Relaxed crystal structures

PbGa2I6 (R3), relaxed in r2SCAN+rVV10:
{"group": "R3", "cell": {"a": 7.385, "c": 23.118}, "sites": [["Pb", "3a", 0, 0, 0], ["Ga", "3a", 0, 0, 0.2811], ["Ga", "3a", 0, 0, 0.3844], ["I", "9b", 0.0009, 0.338, 0.0911], ["I", "9b", 0.0017, 0.6656, 0.9082]]}

Pb2CdI6 (P-31m), relaxed in r2SCAN+rVV10:
{"group": "P-31m", "cell": {"a": 7.752, "c": 7.023}, "sites": [["Pb", "2c", "1/3", "2/3", 0], ["Cd", "1a", 0, 0, 0], ["I", "6k", 0.3127, 0, 0.2576]]}

CsPb2I5 (I4/mcm), relaxed in r2SCAN+rVV10:
{"group": "I4/mcm", "cell": {"a": 9.02, "c": 15.85}, "sites": [["Cs", "4a", 0, 0, 0.25], ["Pb", "8h", 0.1656, 0.6656, 0], ["I", "4c", 0, 0, 0], ["I", "16l", 0.153, 0.653, 0.366]]}

Li2PbI4 (Cmmm), relaxed in r2SCAN+rVV10:
{"group": "Cmmm", "cell": {"a": 8.655, "b": 12.329, "c": 4.386}, "sites": [["Li", "4e", 0.25, 0.25, 0], ["Pb", "2c", 0.5, 0, 0.5], ["I", "4g", 0.2323, 0, 0], ["I", "4j", 0, 0.2414, 0.5]]}

PbGe2I6 (R-3m), relaxed in r2SCAN+rVV10:
{"group": "R-3m", "cell": {"a": 4.314, "c": 62.981}, "sites": [["Pb", "3a", 0, 0, 0], ["Ge", "6c", 0, 0, 0.4461], ["I", "6c", 0, 0, 0.0857], ["I", "6c", 0, 0, 0.1934], ["I", "6c", 0, 0, 0.3013]]}

PbCd2I6 (R-3), relaxed in r2SCAN+rVV10:
{"group": "R-3", "cell": {"a": 7.556, "c": 20.813}, "sites": [["Pb", "3a", 0, 0, 0], ["Cd", "6c", 0, 0, 0.334], ["I", "18f", 0.3559, 0.0016, 0.0847]]}
